Relaxed surfaces of Zr5C4Hg (P-3m1)

Miller indices refer to the conventional cell with roughly a = 3.3 Å, c = 31.4 Å. A slab's termination, or an adsorbate's site, needn't be the most stable one. Unless it was free, the lattice is the bulk crystal's, which may come from another functional.

A (0001) slab (8 C, 2 Hg and 10 Zr atoms), relaxed in r2SCAN:
20
Lattice="3.3534 0 0 -1.6767 2.9041 0 0 0 43.8035" pbc="T T F"
Hg 1.677 0.968 7.556
Zr 0 0 9.886
C 0 1.936 11.01
Zr 1.677 0.968 12.518
C 0 0 13.788
Zr 0 1.936 15.159
C 1.677 0.968 16.526
Zr 0 0 17.8
C 0 1.936 19.289
Zr 1.677 0.968 20.442
Zr 0 1.936 23.361
C 1.677 0.968 24.515
Zr 0 0 26.003
C 0 1.936 27.277
Zr 1.677 0.968 28.644
C 0 0 30.015
Zr 0 1.936 31.286
C 1.677 0.968 32.794
Zr 0 0 33.917
Hg 0 1.936 36.247

A (0001) slab with H added as an adsorbate (32 C, 1 H, 8 Hg and 40 Zr atoms), relaxed in r2SCAN with the first 40 atoms held:
81
Lattice="6.7068 0 0 -3.3534 5.8083 0 0 0 43.8035" pbc="T T F"
Hg 1.677 0.968 6.306
Hg 5.03 0.968 6.306
Hg 0 3.872 6.306
Hg 3.353 3.872 6.306
Zr 0 0 8.636
Zr 3.353 0 8.636
Zr -1.677 2.904 8.636
Zr 1.677 2.904 8.636
C 0 1.936 9.76
C 3.353 1.936 9.76
C -1.677 4.84 9.76
C 1.677 4.84 9.76
Zr 1.677 0.968 11.268
Zr 5.03 0.968 11.268
Zr 0 3.872 11.268
Zr 3.353 3.872 11.268
C 0 0 12.538
C 3.353 0 12.538
C -1.677 2.904 12.538
C 1.677 2.904 12.538
Zr 0 1.936 13.909
Zr 3.353 1.936 13.909
Zr -1.677 4.84 13.909
Zr 1.677 4.84 13.909
C 1.677 0.968 15.276
C 5.03 0.968 15.276
C 0 3.872 15.276
C 3.353 3.872 15.276
Zr 0 0 16.55
Zr 3.353 0 16.55
Zr -1.677 2.904 16.55
Zr 1.677 2.904 16.55
C 0 1.936 18.039
C 3.353 1.936 18.039
C -1.677 4.84 18.039
C 1.677 4.84 18.039
Zr 1.677 0.968 19.192
Zr 5.03 0.968 19.192
Zr 0 3.872 19.192
Zr 3.353 3.872 19.192
Zr -0.009 1.907 22.104
Zr 3.344 1.907 22.105
Zr -1.686 4.811 22.105
Zr 1.668 4.811 22.105
C 1.667 0.938 23.26
C 5.021 0.938 23.26
C -0.009 3.842 23.26
C 3.344 3.842 23.261
Zr 1.667 2.874 24.746
Zr 5.021 2.874 24.746
Zr -0.009 5.778 24.747
Zr 3.344 5.778 24.746
C -0.009 1.906 26.024
C 3.344 1.905 26.023
C -1.685 4.81 26.023
C 1.667 4.81 26.023
Zr 1.667 0.938 27.391
Zr 5.021 0.938 27.391
Zr -0.009 3.842 27.391
Zr 3.344 3.842 27.393
C 1.668 2.874 28.76
C 5.02 2.874 28.76
C -0.01 5.778 28.765
C 3.344 5.777 28.76
Zr -0.01 1.905 30.034
Zr 3.344 1.907 30.038
Zr -1.687 4.809 30.037
Zr 1.668 4.809 30.038
C 1.668 0.937 31.535
C 5.02 0.937 31.535
C -0.009 3.842 31.536
C 3.344 3.841 31.544
Zr 1.654 2.865 32.668
Zr 5.034 2.865 32.667
Zr -0.009 5.778 32.672
Zr 3.344 5.793 32.667
Hg 3.344 1.874 34.984
Hg -1.662 4.822 34.98
Hg 1.642 4.821 34.981
Hg -0.011 1.901 35.114
H -0.011 1.901 36.821

A (0001) slab with H added as an adsorbate (32 C, 1 H, 8 Hg and 40 Zr atoms), relaxed in r2SCAN with the first 40 atoms held:
81
Lattice="6.7068 0 0 -3.3534 5.8083 0 0 0 43.8035" pbc="T T F"
Hg 1.677 0.968 6.306
Hg 5.03 0.968 6.306
Hg 0 3.872 6.306
Hg 3.353 3.872 6.306
Zr 0 0 8.636
Zr 3.353 0 8.636
Zr -1.677 2.904 8.636
Zr 1.677 2.904 8.636
C 0 1.936 9.76
C 3.353 1.936 9.76
C -1.677 4.84 9.76
C 1.677 4.84 9.76
Zr 1.677 0.968 11.268
Zr 5.03 0.968 11.268
Zr 0 3.872 11.268
Zr 3.353 3.872 11.268
C 0 0 12.538
C 3.353 0 12.538
C -1.677 2.904 12.538
C 1.677 2.904 12.538
Zr 0 1.936 13.909
Zr 3.353 1.936 13.909
Zr -1.677 4.84 13.909
Zr 1.677 4.84 13.909
C 1.677 0.968 15.276
C 5.03 0.968 15.276
C 0 3.872 15.276
C 3.353 3.872 15.276
Zr 0 0 16.55
Zr 3.353 0 16.55
Zr -1.677 2.904 16.55
Zr 1.677 2.904 16.55
C 0 1.936 18.039
C 3.353 1.936 18.039
C -1.677 4.84 18.039
C 1.677 4.84 18.039
Zr 1.677 0.968 19.192
Zr 5.03 0.968 19.192
Zr 0 3.872 19.192
Zr 3.353 3.872 19.192
Zr 0 1.935 22.106
Zr 3.353 1.936 22.107
Zr -1.677 4.841 22.106
Zr 1.677 4.841 22.106
C 1.677 0.968 23.261
C 5.03 0.968 23.261
C 0 3.872 23.26
C 3.353 3.872 23.261
Zr 0 0 24.749
Zr 3.353 0 24.75
Zr -1.676 2.904 24.75
Zr 1.676 2.904 24.75
C 0 1.935 26.024
C 3.353 1.936 26.022
C -1.677 4.841 26.024
C 1.677 4.841 26.024
Zr 1.675 0.967 27.391
Zr 5.031 0.967 27.391
Zr 0 3.872 27.4
Zr 3.353 3.874 27.391
C 0 0 28.768
C 3.353 0.001 28.762
C 1.678 2.903 28.762
C 5.029 2.903 28.762
Zr 0 1.925 30.043
Zr 3.353 1.936 30.016
Zr -1.687 4.846 30.043
Zr 1.687 4.846 30.043
C 1.666 0.962 31.544
C 5.04 0.962 31.544
C 0 3.872 31.531
C 3.353 3.884 31.544
Zr 3.353 0.012 32.64
Zr 1.687 2.898 32.64
Zr 5.02 2.898 32.64
Zr 0 0 32.795
Hg 3.353 1.936 34.964
Hg 0 2.104 35.012
Hg -1.531 4.756 35.012
Hg 1.531 4.756 35.012
H 0 0 35.06

A (0001) slab with H added as an adsorbate (32 C, 1 H, 8 Hg and 40 Zr atoms), relaxed in r2SCAN with the first 40 atoms held:
81
Lattice="6.7068 0 0 -3.3534 5.8083 0 0 0 43.8035" pbc="T T F"
Hg 1.677 0.968 6.306
Hg 5.03 0.968 6.306
Hg 0 3.872 6.306
Hg 3.353 3.872 6.306
Zr 0 0 8.636
Zr 3.353 0 8.636
Zr -1.677 2.904 8.636
Zr 1.677 2.904 8.636
C 0 1.936 9.76
C 3.353 1.936 9.76
C -1.677 4.84 9.76
C 1.677 4.84 9.76
Zr 1.677 0.968 11.268
Zr 5.03 0.968 11.268
Zr 0 3.872 11.268
Zr 3.353 3.872 11.268
C 0 0 12.538
C 3.353 0 12.538
C -1.677 2.904 12.538
C 1.677 2.904 12.538
Zr 0 1.936 13.909
Zr 3.353 1.936 13.909
Zr -1.677 4.84 13.909
Zr 1.677 4.84 13.909
C 1.677 0.968 15.276
C 5.03 0.968 15.276
C 0 3.872 15.276
C 3.353 3.872 15.276
Zr 0 0 16.55
Zr 3.353 0 16.55
Zr -1.677 2.904 16.55
Zr 1.677 2.904 16.55
C 0 1.936 18.039
C 3.353 1.936 18.039
C -1.677 4.84 18.039
C 1.677 4.84 18.039
Zr 1.677 0.968 19.192
Zr 5.03 0.968 19.192
Zr 0 3.872 19.192
Zr 3.353 3.872 19.192
Zr 0 1.936 22.103
Zr 3.354 1.936 22.103
Zr -1.677 4.84 22.103
Zr 1.677 4.84 22.101
C 1.677 0.968 23.257
C 5.03 0.969 23.258
C -0.001 3.872 23.258
C 3.354 3.872 23.258
Zr 3.354 0 24.745
Zr 6.706 0 24.745
Zr -1.677 2.904 24.745
Zr 1.677 2.905 24.745
C 0.001 1.935 26.02
C 3.352 1.935 26.02
C -1.677 4.842 26.02
C 1.677 4.84 26.016
Zr 1.677 0.968 27.385
Zr 5.03 0.968 27.395
Zr 0 3.872 27.395
Zr 3.353 3.872 27.395
C -1.677 2.904 28.747
C 1.677 2.911 28.759
C 0.006 5.805 28.759
C 3.347 5.805 28.759
Zr 0.007 1.932 30.036
Zr 3.346 1.932 30.036
Zr -1.677 4.849 30.036
Zr 1.677 4.84 30.052
C 1.677 0.968 31.387
C 5.03 0.961 31.575
C 0.006 3.876 31.575
C 3.347 3.876 31.575
Zr 0.052 0.03 32.679
Zr 3.301 0.03 32.679
Zr 1.677 2.844 32.679
Zr -1.677 2.904 32.683
H 1.677 0.968 33.717
Hg 1.677 4.84 34.971
Hg -0.073 1.978 35.174
Hg 3.426 1.978 35.174
Hg -1.677 4.756 35.174

A (0001) slab with OH added as an adsorbate (32 C, 1 H, 8 Hg, 1 O and 40 Zr atoms), relaxed in r2SCAN with the first 40 atoms held:
82
Lattice="6.7068 0 0 -3.3534 5.8083 0 0 0 43.8035" pbc="T T F"
Hg 1.677 0.968 6.306
Hg 5.03 0.968 6.306
Hg 0 3.872 6.306
Hg 3.353 3.872 6.306
Zr 0 0 8.636
Zr 3.353 0 8.636
Zr -1.677 2.904 8.636
Zr 1.677 2.904 8.636
C 0 1.936 9.76
C 3.353 1.936 9.76
C -1.677 4.84 9.76
C 1.677 4.84 9.76
Zr 1.677 0.968 11.268
Zr 5.03 0.968 11.268
Zr 0 3.872 11.268
Zr 3.353 3.872 11.268
C 0 0 12.538
C 3.353 0 12.538
C -1.677 2.904 12.538
C 1.677 2.904 12.538
Zr 0 1.936 13.909
Zr 3.353 1.936 13.909
Zr -1.677 4.84 13.909
Zr 1.677 4.84 13.909
C 1.677 0.968 15.276
C 5.03 0.968 15.276
C 0 3.872 15.276
C 3.353 3.872 15.276
Zr 0 0 16.55
Zr 3.353 0 16.55
Zr -1.677 2.904 16.55
Zr 1.677 2.904 16.55
C 0 1.936 18.039
C 3.353 1.936 18.039
C -1.677 4.84 18.039
C 1.677 4.84 18.039
Zr 1.677 0.968 19.192
Zr 5.03 0.968 19.192
Zr 0 3.872 19.192
Zr 3.353 3.872 19.192
Zr 0.041 1.945 22.106
Zr 3.397 1.945 22.106
Zr -1.635 4.846 22.106
Zr 1.719 4.848 22.104
C 1.719 0.976 23.258
C 5.073 0.975 23.261
C 0.043 3.88 23.261
C 3.396 3.88 23.261
Zr 0.043 0.008 24.747
Zr 3.396 0.008 24.748
Zr -1.634 2.912 24.748
Zr 1.72 2.912 24.748
C 0.043 1.944 26.023
C 3.397 1.944 26.023
C -1.633 4.848 26.023
C 1.72 4.848 26.024
Zr 1.72 0.976 27.392
Zr 5.073 0.976 27.393
Zr 0.043 3.88 27.393
Zr 3.397 3.88 27.393
C 0.046 0.009 28.764
C 3.395 0.01 28.764
C -1.633 2.912 28.758
C 1.72 2.909 28.764
Zr 0.043 1.944 30.036
Zr 3.398 1.945 30.036
Zr -1.633 4.847 30.036
Zr 1.721 4.849 30.039
C 5.073 0.977 31.529
C 0.044 3.88 31.527
C 3.398 3.88 31.529
C 1.721 0.977 31.585
Zr -1.632 2.913 32.62
Zr 0.036 0.003 32.685
Zr 3.409 0 32.681
Zr 1.719 2.927 32.68
Hg 0.045 1.932 35.008
Hg 3.378 1.933 35.006
Hg -1.643 4.855 35.008
Hg 1.729 4.853 35.017
O -1.636 2.911 36.476
H -1.621 2.919 37.439

A (0001) slab with OH added as an adsorbate (32 C, 1 H, 8 Hg, 1 O and 40 Zr atoms), relaxed in r2SCAN with the first 40 atoms held:
82
Lattice="6.7068 0 0 -3.3534 5.8083 0 0 0 43.8035" pbc="T T F"
Hg 1.677 0.968 6.306
Hg 5.03 0.968 6.306
Hg 0 3.872 6.306
Hg 3.353 3.872 6.306
Zr 0 0 8.636
Zr 3.353 0 8.636
Zr -1.677 2.904 8.636
Zr 1.677 2.904 8.636
C 0 1.936 9.76
C 3.353 1.936 9.76
C -1.677 4.84 9.76
C 1.677 4.84 9.76
Zr 1.677 0.968 11.268
Zr 5.03 0.968 11.268
Zr 0 3.872 11.268
Zr 3.353 3.872 11.268
C 0 0 12.538
C 3.353 0 12.538
C -1.677 2.904 12.538
C 1.677 2.904 12.538
Zr 0 1.936 13.909
Zr 3.353 1.936 13.909
Zr -1.677 4.84 13.909
Zr 1.677 4.84 13.909
C 1.677 0.968 15.276
C 5.03 0.968 15.276
C 0 3.872 15.276
C 3.353 3.872 15.276
Zr 0 0 16.55
Zr 3.353 0 16.55
Zr -1.677 2.904 16.55
Zr 1.677 2.904 16.55
C 0 1.936 18.039
C 3.353 1.936 18.039
C -1.677 4.84 18.039
C 1.677 4.84 18.039
Zr 1.677 0.968 19.192
Zr 5.03 0.968 19.192
Zr 0 3.872 19.192
Zr 3.353 3.872 19.192
Zr 0 1.945 22.105
Zr 3.353 1.946 22.103
Zr -1.678 4.849 22.103
Zr 1.678 4.849 22.103
C 1.677 0.977 23.26
C 5.03 0.977 23.26
C 0 3.882 23.26
C 3.353 3.881 23.26
Zr 0 0.009 24.746
Zr 3.353 0.009 24.743
Zr -1.677 2.913 24.746
Zr 1.677 2.913 24.746
C 0 1.945 26.02
C 3.353 1.946 26.023
C -1.677 4.849 26.023
C 1.677 4.849 26.023
Zr 1.678 0.976 27.389
Zr 5.029 0.976 27.389
Zr 0 3.882 27.389
Zr 3.353 3.881 27.394
C 0 0.013 28.759
C 3.353 0.008 28.763
C -1.673 2.91 28.759
C 1.673 2.91 28.759
Zr 0 1.944 30.021
Zr 3.353 1.935 30.039
Zr -1.669 4.853 30.039
Zr 1.669 4.853 30.039
C 1.681 0.973 31.547
C 5.026 0.973 31.547
C 0 3.885 31.547
C 3.353 3.88 31.503
Zr 0 0.001 32.638
Zr -1.683 2.915 32.638
Zr 1.683 2.915 32.638
Zr 3.353 0.008 32.758
Hg 0 1.944 34.937
Hg 3.353 1.937 35.021
Hg -1.673 4.848 35.021
Hg 1.673 4.848 35.021
O 3.353 3.88 36.497
H 3.353 3.88 37.461
